Relaxed structures from a DFT study of interstitial H near the interface of amorphous HfO2 on amorphous In3GaZn2O8

They can include metastable forms and reference structures, such as a clean host or a free molecule. Learned potentials proposed many of the starting structures, and made any amorphous part.

A periodic cell (Ga10HHf40In30O160Zn20, charge -1), relaxed in r2SCAN:
261
Lattice="11 0 0 0 11 0 0 0 26.6804" pbc="T T T"
O 4.32 5.731 0.29
In 1.714 9.247 0.253
O 5.052 10.958 0.454
Ga 0.788 4.089 0.721
O 3.472 8.26 0.696
O 10.438 5.378 0.877
Zn 5.059 1.852 1.022
In 9.568 1.858 0.973
O 0.398 7.768 1.097
O 6.978 5.289 1.439
Zn 6.891 7.365 1.401
O 7.388 9.664 1.465
O 8.841 7.347 1.58
In 9.596 9.389 1.786
O 0.554 2.613 1.884
O 1.905 5.053 1.94
O 0.684 10.201 1.88
In 1.845 0.96 1.967
In 4.858 9.506 1.952
In 3.649 6.511 2.079
Zn 7.213 0.382 2.336
O 6.451 2.151 2.319
O 3.546 2.159 2.378
In 8.853 5.265 2.383
Ga 0.734 6.465 2.392
O 9.229 0.388 2.467
Zn 5.972 4.09 2.605
O 5.387 7.61 2.737
O 9.13 3.194 2.789
O 3.105 10.418 2.902
Zn 2.998 3.805 3.251
O 2.112 7.366 3.265
O 4.484 5.08 3.428
O 10.545 5.898 3.649
O 5.737 10.689 3.562
In 1.524 9.266 3.705
Zn 4.221 0.875 3.786
O 10.262 9.127 3.901
Zn 7.57 2.525 4.014
In 10.972 3.438 3.97
H 6.676 3.982 4.05
O 0.668 1.295 4.231
O 8.027 5.748 4.338
In 9.902 0.186 4.511
In 5.783 6.579 4.64
In 9.259 7.433 4.699
O 1.867 3.881 4.805
O 7.954 0.745 4.944
O 7.266 8.144 4.857
In 6.613 9.971 5.337
O 3.494 1.341 5.461
O 9.844 3.713 5.675
O 3.849 6.905 5.685
O 1.853 9.273 5.759
Ga 8.121 4.675 5.901
O 7.167 3.083 5.997
In 1.532 1.269 6.185
In 2.642 5.239 6.19
O 6.33 5.543 6.359
O 4.734 9.704 6.364
O 10.672 0.092 6.511
Ga 3.356 8.453 6.53
O 9.91 7.972 6.588
Ga 4.226 0.411 6.885
Zn 5.534 3.579 6.934
Zn 0.326 9.222 6.965
In 7.661 1.377 7.072
O 7.496 10.312 7.214
O 5.551 1.517 7.438
O 3.844 4.225 7.51
O 8.825 5.332 7.518
O 1.054 5.55 7.457
In 10.602 4.014 7.681
O 2.702 0.331 7.887
O 0.889 2.306 7.924
Ga 9.154 7.079 7.963
O 9.139 2.329 8.15
Zn 6.357 6.091 8.163
O 2.868 8.102 8.286
In 10.387 0.609 8.573
O 7.543 7.57 8.777
O 6.332 4.112 8.855
O 0.516 9.774 8.862
Zn 1.484 6.74 8.951
In 7.036 9.686 9.114
Zn 2.17 1.95 9.339
O 10.439 7.044 9.297
Zn 5.405 1.3 9.426
In 2.653 9.825 9.505
In 4.314 4.479 9.568
O 4.959 10.366 9.62
O 7.285 1.174 9.674
In 8.043 3.391 9.74
O 9.074 10.038 9.741
O 10.082 4.27 9.82
O 5.27 6.463 9.816
O 4.002 2.457 9.902
O 2.649 5.658 10.239
Ga 10.531 8.815 10.258
O 10.464 1.206 10.537
O 2.33 0.469 10.738
O 1.366 8.032 10.714
Ga 9.823 5.931 10.791
In 7.014 7.074 10.999
In 3.748 7.236 11.066
In 8.547 0.575 11.234
O 1.669 2.975 11.204
O 8.024 5.279 11.174
O 6.658 9.107 11.191
O 9.18 7.678 11.338
In 10.619 3.046 11.589
O 3.544 9.172 11.649
Ga 5.153 10.136 11.582
O 8.498 2.701 11.747
Zn 0.79 0.399 11.863
In 3.568 1.935 11.939
O 4.064 4.09 12.094
In 2.04 4.807 12.117
O 10.826 9.707 12.082
O 5.443 0.905 12.234
O 10.885 5.263 12.194
O 5.382 6.786 12.529
In 1.361 8.366 12.792
Zn 8.064 4.222 12.894
O 8.094 10.729 13.044
In 9.14 8.816 13.1
O 10.817 1.526 13.156
O 2.567 6.597 13.222
Ga 4.994 5.127 13.255
O 2.603 0.999 13.567
O 5.224 9.872 13.686
O 6.409 4.118 13.789
O 10.718 7.53 13.887
O 1.232 3.939 13.97
Zn 5.872 8.057 13.978
O 7.727 7.71 14.058
Hf 6.368 0.445 14.217
Zn 3.389 10.377 14.333
O 9.214 4.603 14.404
Hf 10.988 5.613 14.383
Zn 9.773 0.724 14.666
Hf 1.177 2.043 14.691
O 2.246 8.785 14.687
O 4.32 5.309 14.993
O 5.196 1.95 15.08
Hf 3.139 6.997 15.347
O 8.078 0.451 15.401
O 0.473 10.946 15.37
Zn 8.291 6.73 15.56
O 10.428 2.427 15.669
O 4.897 7.99 15.665
Hf 5.817 3.913 15.761
O 1.492 5.924 15.85
O 2.459 2.397 16.223
O 5.852 10.787 16.176
O 9.999 5.974 16.254
O 3.11 10.743 16.283
O 7.481 2.821 16.365
Hf 9.256 3.878 16.42
O 6.943 5.474 16.367
Hf 1.362 9.751 16.659
Hf 4.336 1.227 16.841
O 7.639 7.966 17.032
Hf 5.808 8.956 17.195
Hf 7.783 0.937 17.321
O 4.656 3.424 17.334
O 2.51 7.849 17.291
O 10.799 8.311 17.365
O 0.132 4.126 17.585
Hf 0.645 6.442 17.667
O 9.475 10.704 17.653
Hf 2.013 3.334 17.908
O 9.231 2.097 18.244
O 8.617 4.665 18.199
O 5.936 1.293 18.308
Hf 7.071 6.04 18.336
Hf 9.037 8.826 18.323
O 5.303 7.408 18.418
O 4.485 9.921 18.513
O 7.22 10.044 18.514
O 1.284 10.687 18.46
O 3.354 1.896 18.665
O 2.183 5.199 18.714
O 0.885 2.149 19.111
Hf 10.478 0.579 19.225
O 5.967 4.84 19.33
Hf 3.585 8.164 19.348
Hf 5.231 3.019 19.434
Hf 10.04 3.694 19.426
O 10.667 5.884 19.492
O 8.34 7.207 19.475
O 1.466 7.728 19.721
O 10 9.502 19.987
Hf 5.896 10.719 20.033
Hf 2.493 0.683 20.078
O 6.823 2.462 20.485
Hf 1.514 5.792 20.637
O 3.61 6.605 20.645
O 4.509 1.056 20.714
O 9.818 1.954 20.699
O 8.699 4.515 20.712
O 2.71 9.713 20.712
O 5.086 9.059 20.902
O 0.629 0.191 20.995
O 0.476 4.007 21.025
O 4.26 3.707 21.113
Hf 9.28 6.358 21.137
Hf 0.69 9.085 21.186
O 7.337 10.682 21.367
O 2.28 1.938 21.696
O 0.087 6.99 21.868
Hf 7.478 3.499 21.989
Hf 0.3 2.154 22.084
O 8.015 7.622 22.074
Hf 4.383 5.506 22.201
O 6.394 5.213 22.361
O 2.244 5.654 22.524
Hf 4.132 2.161 22.637
Hf 3.899 9.135 22.577
Hf 8.2 9.537 22.648
O 1.954 8.569 22.802
O 10.217 9.399 22.783
O 4.167 0.038 23.085
O 8.838 5.371 23.061
O 6.167 2.368 23.216
O 8.885 2.622 23.262
O 4.803 7.368 23.255
O 4.01 4.063 23.597
O 0.574 0.682 23.71
O 0.414 3.263 23.804
Hf 7.238 6.598 23.796
Hf 1.329 6.881 23.823
O 7.256 8.663 24.241
O 8.606 10.929 24.212
O 3.182 1.843 24.529
Hf 9.696 4.216 24.542
Hf 7.507 1.71 24.659
Hf 10.482 10.254 24.694
O 3.743 9.196 24.827
O 6.114 0.197 24.881
O 10.915 5.91 24.894
O 5.748 5.783 24.982
O 2.786 6.316 25.026
Hf 4.105 0.121 25.234
O 0.572 8.511 25.224
Hf 1.144 1.891 25.265
O 8 3.529 25.46
O 8.39 6.275 25.464
Hf 3.829 4.304 25.572
Hf 4.482 7.375 25.577
Hf 7.25 9.909 26.071
O 10.83 0.56 26.196
O 10.555 3.108 26.178
O 9.261 9.152 26.204
O 5.258 3.109 26.265
O 2.127 3.518 26.255
Zn 6.7 4.655 26.335
Hf 10.002 7.106 26.352
O 2.369 0.312 26.482
O 6.047 8.266 26.531
O 7.949 0.952 26.572

A periodic cell (Ga10HHf40In30O160Zn20, charge -1), relaxed in r2SCAN:
261
Lattice="11 0 0 0 11 0 0 0 26.6804" pbc="T T T"
O 4.351 5.73 0.317
In 1.74 9.244 0.283
O 5.043 0.009 0.501
O 3.504 8.255 0.72
Ga 0.827 4.095 0.75
In 9.642 1.804 0.938
O 10.487 5.386 0.895
Zn 5.114 1.863 1.074
O 0.408 7.774 1.149
O 7.005 5.263 1.433
Zn 6.892 7.348 1.403
O 7.38 9.686 1.442
O 8.838 7.338 1.498
O 0.593 2.603 1.9
In 9.64 9.332 1.887
In 4.926 9.493 1.944
O 0.75 10.219 1.878
In 1.908 0.947 1.972
O 1.912 5.054 2.02
In 3.685 6.492 2.1
Zn 7.27 0.348 2.422
O 3.586 2.163 2.408
In 8.892 5.292 2.354
O 9.276 0.376 2.47
O 6.421 2.219 2.542
Zn 5.965 4.087 2.519
Ga 0.742 6.492 2.478
O 9.153 3.204 2.74
O 5.428 7.595 2.799
O 3.188 10.413 2.93
Zn 3.007 3.786 3.302
O 2.187 7.331 3.308
O 4.587 4.995 3.469
O 5.813 10.635 3.61
O 10.442 6.025 3.679
H 8.212 8.945 3.72
Zn 4.316 0.87 3.802
In 1.675 9.25 3.79
Zn 7.816 2.398 3.95
In 10.981 3.369 3.967
O 10.559 9.107 3.957
O 7.817 5.652 4.21
O 0.7 1.302 4.261
In 10.007 0.073 4.522
In 5.685 6.506 4.737
In 9.059 7.541 4.654
O 1.843 3.89 4.825
O 8.06 0.636 4.915
In 6.701 9.796 5.345
O 3.527 1.362 5.443
O 7.069 3.039 5.614
O 9.773 3.687 5.621
O 7.058 7.825 5.602
Ga 8.037 4.646 5.807
O 3.808 6.845 5.807
O 1.941 9.211 5.877
In 1.56 1.323 6.216
In 2.575 5.201 6.277
O 6.207 5.298 6.365
O 4.767 9.699 6.394
O 10.732 0.082 6.533
O 9.871 8.004 6.524
Ga 3.431 8.423 6.66
Ga 4.261 0.414 6.852
In 7.644 1.418 6.899
Zn 5.45 3.509 6.878
Zn 0.324 9.19 6.946
O 7.508 10.368 7.212
O 5.581 1.548 7.407
O 8.737 5.364 7.403
O 3.737 4.098 7.544
O 0.958 5.562 7.471
In 10.498 4.017 7.659
O 2.73 0.411 7.856
O 0.833 2.342 7.921
Ga 9.081 7.119 7.88
O 9.054 2.318 8.081
Zn 6.45 6.022 8.099
O 2.986 8.093 8.471
In 10.321 0.584 8.559
O 6.335 4.018 8.811
O 7.508 7.575 8.767
O 0.529 9.746 8.866
Zn 1.352 6.685 9.005
In 7.03 9.71 9.095
O 10.335 7.034 9.246
Zn 5.416 1.315 9.415
Zn 2.104 2.073 9.365
In 2.633 9.974 9.449
In 4.344 4.434 9.561
O 4.913 10.394 9.595
O 7.275 1.141 9.737
O 5.321 6.379 9.72
O 9.077 10.031 9.732
In 8.005 3.319 9.771
O 10.006 4.255 9.787
O 3.99 2.433 9.911
O 2.667 5.641 10.177
Ga 10.505 8.781 10.257
O 10.433 1.236 10.507
In 3.74 7.378 10.597
O 2.277 0.534 10.739
O 1.244 7.873 10.735
Ga 9.762 5.923 10.767
In 6.974 7.069 10.998
O 6.58 9.096 11.132
O 1.639 3.027 11.168
O 7.974 5.267 11.168
In 8.56 0.558 11.268
O 9.135 7.672 11.33
In 10.603 3.065 11.617
O 3.458 9.153 11.561
Ga 5.092 10.132 11.571
O 8.491 2.693 11.785
Zn 0.744 0.389 11.851
In 3.543 1.953 11.949
O 4.035 4.091 12.083
In 2.033 4.864 12.066
O 10.816 9.688 12.06
O 5.404 0.896 12.233
O 10.851 5.261 12.156
O 5.247 6.822 12.437
In 1.364 8.34 12.776
Zn 8.082 4.252 12.908
O 8.048 10.672 13.036
In 9.121 8.786 13.106
O 10.788 1.501 13.152
Ga 4.977 5.165 13.203
O 2.247 6.485 13.43
O 2.589 0.997 13.566
O 5.169 9.852 13.643
O 6.4 4.17 13.754
O 1.203 3.9 13.921
O 10.679 7.565 13.916
Zn 5.803 8.024 13.93
O 7.664 7.67 14.012
Hf 6.342 0.416 14.197
Zn 3.364 10.377 14.348
O 9.258 4.637 14.391
Hf 0.07 5.65 14.372
Zn 9.767 0.715 14.693
Hf 1.166 2.043 14.681
O 2.245 8.78 14.686
O 4.324 5.328 14.959
O 5.212 1.956 15.057
O 8.057 0.447 15.389
Hf 3.106 6.973 15.369
O 0.464 10.938 15.373
Zn 8.305 6.731 15.52
O 10.417 2.42 15.676
Hf 5.826 3.928 15.724
O 4.878 7.983 15.653
O 1.519 5.837 15.937
O 5.815 10.769 16.143
O 2.458 2.411 16.208
O 10.027 5.994 16.245
O 7.498 2.837 16.343
O 3.094 10.761 16.293
Hf 9.271 3.906 16.394
O 6.96 5.475 16.351
Hf 1.356 9.751 16.662
Hf 4.336 1.248 16.817
O 7.644 7.966 17.015
Hf 5.804 8.944 17.17
Hf 7.79 0.955 17.31
O 4.675 3.431 17.309
O 2.494 7.848 17.299
O 10.797 8.317 17.377
O 0.117 4.118 17.597
O 9.48 10.709 17.648
Hf 0.634 6.447 17.686
Hf 2.001 3.342 17.896
O 8.625 4.668 18.189
O 5.938 1.297 18.286
O 9.22 2.088 18.267
Hf 7.082 6.038 18.32
Hf 9.03 8.833 18.318
O 5.304 7.401 18.405
O 4.492 9.908 18.512
O 7.219 10.051 18.497
O 1.284 10.686 18.468
O 3.358 1.914 18.657
O 2.183 5.184 18.739
O 0.887 2.149 19.112
Hf 10.477 0.576 19.229
O 5.977 4.84 19.321
Hf 3.595 8.161 19.347
Hf 5.238 3.023 19.418
Hf 10.038 3.688 19.425
O 10.673 5.88 19.506
O 8.346 7.207 19.469
O 1.475 7.723 19.732
O 10.003 9.502 19.991
Hf 5.901 10.711 20.019
Hf 2.498 0.69 20.069
O 6.824 2.455 20.482
Hf 1.525 5.785 20.648
O 3.623 6.601 20.65
O 4.516 1.049 20.704
O 9.821 1.952 20.709
O 8.697 4.519 20.707
O 2.719 9.718 20.715
O 5.091 9.054 20.901
O 0.638 0.194 20.999
O 0.475 4.004 21.037
O 4.285 3.705 21.118
Hf 9.295 6.358 21.131
Hf 0.703 9.086 21.184
O 7.335 10.666 21.371
O 2.297 1.94 21.699
O 0.103 6.988 21.88
Hf 7.497 3.485 21.982
Hf 0.312 2.153 22.084
O 8.034 7.623 22.076
Hf 4.407 5.506 22.199
O 6.419 5.206 22.373
O 2.268 5.644 22.534
Hf 4.152 2.161 22.633
Hf 3.913 9.142 22.578
Hf 8.219 9.536 22.653
O 1.97 8.572 22.809
O 10.236 9.401 22.791
O 4.186 0.045 23.098
O 8.872 5.372 23.06
O 6.193 2.358 23.227
O 8.914 2.617 23.259
O 4.808 7.37 23.261
O 4.047 4.066 23.607
O 0.614 0.681 23.718
O 0.446 3.263 23.808
Hf 7.274 6.591 23.796
Hf 1.361 6.877 23.828
O 7.287 8.652 24.25
O 8.633 10.925 24.231
O 3.229 1.864 24.548
Hf 9.731 4.221 24.541
Hf 7.538 1.705 24.659
Hf 10.522 10.248 24.695
O 3.769 9.203 24.842
O 6.143 0.193 24.911
O 10.948 5.912 24.898
O 5.772 5.793 24.992
O 2.815 6.306 25.046
O 0.609 8.505 25.247
Hf 4.132 0.13 25.251
Hf 1.181 1.904 25.265
O 8.036 3.524 25.454
O 8.428 6.261 25.465
Hf 3.866 4.302 25.582
Hf 4.501 7.382 25.579
Hf 7.309 9.905 26.075
O 10.853 0.576 26.185
O 10.6 3.123 26.188
O 9.307 9.164 26.213
O 5.3 3.135 26.337
O 2.168 3.529 26.286
Zn 6.755 4.67 26.307
Hf 10.039 7.12 26.357
O 2.391 0.322 26.475
O 6.063 8.273 26.542
O 7.954 0.978 26.599

A periodic cell (Ga10HHf40In30O160Zn20, charge -1), relaxed in r2SCAN:
261
Lattice="11 0 0 0 11 0 0 0 26.6804" pbc="T T T"
O 4.357 5.703 0.302
In 1.705 9.27 0.253
O 5.088 10.925 0.467
Ga 0.817 4.069 0.728
O 3.435 8.221 0.676
In 9.597 1.806 0.933
O 10.492 5.393 0.872
Zn 5.073 1.798 1.071
O 0.334 7.802 1.131
Zn 6.777 7.048 1.207
O 6.988 5.108 1.38
O 8.738 7.313 1.52
O 7.487 9.698 1.562
In 9.754 9.35 1.786
O 0.531 2.625 1.898
O 0.77 10.198 1.919
O 1.923 5.037 1.973
In 4.715 9.488 1.963
In 3.651 6.46 2.082
In 1.799 0.986 2.23
H 7.206 8.991 2.16
In 8.868 5.26 2.319
O 3.556 2.159 2.391
Ga 0.729 6.457 2.393
Zn 7.293 0.429 2.539
O 9.288 0.362 2.462
Zn 5.899 4.043 2.535
O 6.337 2.186 2.598
O 9.095 3.185 2.723
O 5.418 7.582 2.654
O 3.128 10.423 3.035
Zn 3.008 3.781 3.33
O 2.131 7.331 3.259
O 4.575 5.018 3.471
O 5.787 10.594 3.542
O 10.512 5.875 3.647
Zn 4.362 0.911 3.799
In 1.579 9.211 3.829
O 10.309 9.052 3.892
Zn 7.779 2.499 4.002
In 10.951 3.452 3.975
O 0.703 1.309 4.227
O 7.861 5.604 4.202
In 9.975 0.102 4.544
In 5.766 6.588 4.635
In 9.251 7.362 4.694
O 7.285 8.105 4.784
O 8.004 0.686 4.899
O 1.849 3.86 4.86
O 3.551 1.391 5.433
In 6.644 9.914 5.389
O 9.753 3.687 5.648
O 7.029 3.105 5.687
O 3.873 6.902 5.731
Ga 8.053 4.68 5.858
O 1.888 9.135 5.887
In 1.573 1.412 6.2
In 2.611 5.262 6.233
O 6.305 5.516 6.349
O 4.761 9.711 6.419
O 10.751 0.121 6.528
O 9.858 8.031 6.566
Ga 3.425 8.42 6.657
Ga 4.256 0.449 6.859
In 7.638 1.447 6.947
Zn 5.475 3.589 6.87
Zn 0.315 9.228 7
O 7.52 10.374 7.229
O 5.576 1.573 7.431
O 8.791 5.389 7.439
O 0.986 5.602 7.442
O 3.797 4.2 7.521
In 10.535 4.048 7.679
O 2.719 0.425 7.843
O 0.85 2.373 7.945
Ga 9.11 7.135 7.944
O 9.066 2.351 8.102
Zn 6.428 6.062 8.154
O 2.995 8.102 8.477
In 10.342 0.62 8.568
O 6.351 4.071 8.79
O 7.512 7.617 8.763
O 0.543 9.777 8.899
Zn 1.378 6.704 8.994
In 7.043 9.745 9.133
O 10.371 7.056 9.287
Zn 5.412 1.332 9.428
Zn 2.106 2.091 9.395
In 2.654 10 9.447
In 4.346 4.463 9.563
O 4.912 10.41 9.623
O 7.277 1.157 9.737
In 8.015 3.358 9.773
O 10.027 4.284 9.814
O 5.321 6.409 9.767
O 9.092 10.051 9.756
O 3.995 2.464 9.921
O 2.665 5.65 10.188
Ga 10.527 8.809 10.287
O 10.447 1.256 10.524
In 3.717 7.404 10.62
O 2.297 0.552 10.751
Ga 9.776 5.945 10.799
O 1.276 7.892 10.762
In 6.974 7.095 11.039
O 1.646 3.038 11.201
O 7.979 5.291 11.181
O 6.591 9.123 11.168
In 8.567 0.584 11.274
O 9.142 7.693 11.352
In 10.607 3.084 11.626
O 3.463 9.175 11.613
Ga 5.091 10.148 11.593
O 8.491 2.715 11.788
Zn 0.758 0.406 11.859
In 3.553 1.97 11.966
O 4.036 4.104 12.11
In 2.039 4.882 12.082
O 10.833 9.705 12.087
O 10.859 5.28 12.189
O 5.413 0.912 12.255
O 5.25 6.837 12.472
In 1.378 8.358 12.802
Zn 8.084 4.266 12.916
In 9.131 8.809 13.126
O 8.066 10.703 13.051
O 10.792 1.518 13.161
Ga 4.983 5.176 13.22
O 2.254 6.497 13.459
O 2.59 1.006 13.581
O 5.177 9.867 13.673
O 6.404 4.174 13.767
O 1.208 3.918 13.948
O 10.687 7.582 13.944
Zn 5.809 8.04 13.948
O 7.672 7.69 14.029
Hf 6.351 0.426 14.206
O 9.251 4.658 14.407
Hf 0.071 5.664 14.391
Zn 3.366 10.385 14.356
Zn 9.763 0.725 14.684
Hf 1.164 2.059 14.685
O 2.245 8.787 14.727
O 4.328 5.326 14.982
O 5.21 1.959 15.067
O 8.064 0.439 15.404
Hf 3.113 6.967 15.387
O 0.458 10.946 15.384
Zn 8.307 6.725 15.52
O 10.411 2.427 15.682
Hf 5.827 3.924 15.73
O 4.879 7.986 15.668
O 1.52 5.845 15.962
O 2.458 2.412 16.218
O 5.824 10.777 16.165
O 10.024 5.995 16.271
O 3.096 10.762 16.307
O 7.496 2.829 16.352
Hf 9.264 3.907 16.401
O 6.969 5.466 16.359
Hf 1.353 9.751 16.649
Hf 4.336 1.248 16.822
O 7.639 7.957 17.025
Hf 5.804 8.946 17.18
Hf 7.785 0.944 17.316
O 4.678 3.43 17.321
O 2.512 7.84 17.333
O 10.803 8.314 17.38
O 0.111 4.11 17.61
Hf 0.628 6.442 17.703
O 9.478 10.695 17.65
Hf 1.993 3.332 17.906
O 8.615 4.651 18.206
O 5.933 1.292 18.296
O 9.217 2.071 18.276
Hf 7.076 6.031 18.325
Hf 9.03 8.822 18.316
O 5.3 7.394 18.411
O 4.488 9.898 18.529
O 7.22 10.043 18.506
O 1.286 10.671 18.473
O 3.354 1.908 18.663
O 2.179 5.173 18.754
O 0.882 2.131 19.116
Hf 10.475 0.558 19.229
O 5.971 4.838 19.338
Hf 3.572 8.143 19.317
Hf 5.231 3.018 19.414
Hf 10.031 3.666 19.429
O 10.66 5.859 19.52
O 8.345 7.194 19.474
O 1.445 7.7 19.732
O 9.996 9.486 19.993
Hf 5.905 10.708 20.026
Hf 2.5 0.662 20.058
O 6.813 2.445 20.487
O 4.513 1.039 20.706
O 9.82 1.926 20.712
O 8.698 4.496 20.723
Hf 1.509 5.763 20.653
O 3.605 6.611 20.658
O 2.72 9.683 20.707
O 5.12 9.058 20.925
O 0.643 0.168 20.999
O 0.47 3.981 21.043
O 4.261 3.692 21.108
Hf 9.282 6.337 21.132
Hf 0.696 9.066 21.18
O 7.358 10.682 21.362
O 2.293 1.915 21.69
O 0.085 6.963 21.893
Hf 7.486 3.467 21.984
Hf 0.315 2.122 22.078
O 8.013 7.602 22.077
Hf 4.391 5.487 22.18
O 6.4 5.182 22.365
O 2.257 5.627 22.538
Hf 4.138 2.145 22.619
Hf 3.911 9.112 22.561
Hf 8.203 9.519 22.632
O 1.958 8.547 22.808
O 10.216 9.383 22.779
O 4.156 0.022 23.08
O 8.837 5.343 23.081
O 6.184 2.34 23.235
O 8.905 2.58 23.248
O 4.817 7.334 23.261
O 4.038 4.051 23.597
O 0.592 0.653 23.722
O 0.449 3.227 23.802
Hf 7.239 6.572 23.78
Hf 1.331 6.859 23.819
O 7.251 8.652 24.243
O 8.613 10.897 24.218
O 3.218 1.849 24.527
Hf 9.747 4.157 24.512
Hf 7.528 1.665 24.645
Hf 10.496 10.225 24.684
O 3.787 9.17 24.81
O 6.132 0.15 24.861
O 10.902 5.889 24.88
O 5.758 5.758 24.992
O 2.795 6.293 25.043
Hf 4.112 0.104 25.215
O 0.557 8.474 25.231
Hf 1.186 1.841 25.288
O 8.062 3.459 25.465
O 8.358 6.285 25.478
Hf 3.847 4.268 25.567
Hf 4.475 7.353 25.556
Hf 7.244 9.874 26.033
O 10.828 0.522 26.201
O 10.595 3.086 26.173
Zn 6.707 4.543 26.248
O 9.25 9.146 26.213
O 5.264 3.057 26.303
O 2.149 3.504 26.257
Hf 9.983 7.092 26.328
O 2.378 0.264 26.393
O 7.91 0.894 26.603
O 6.05 8.275 26.568
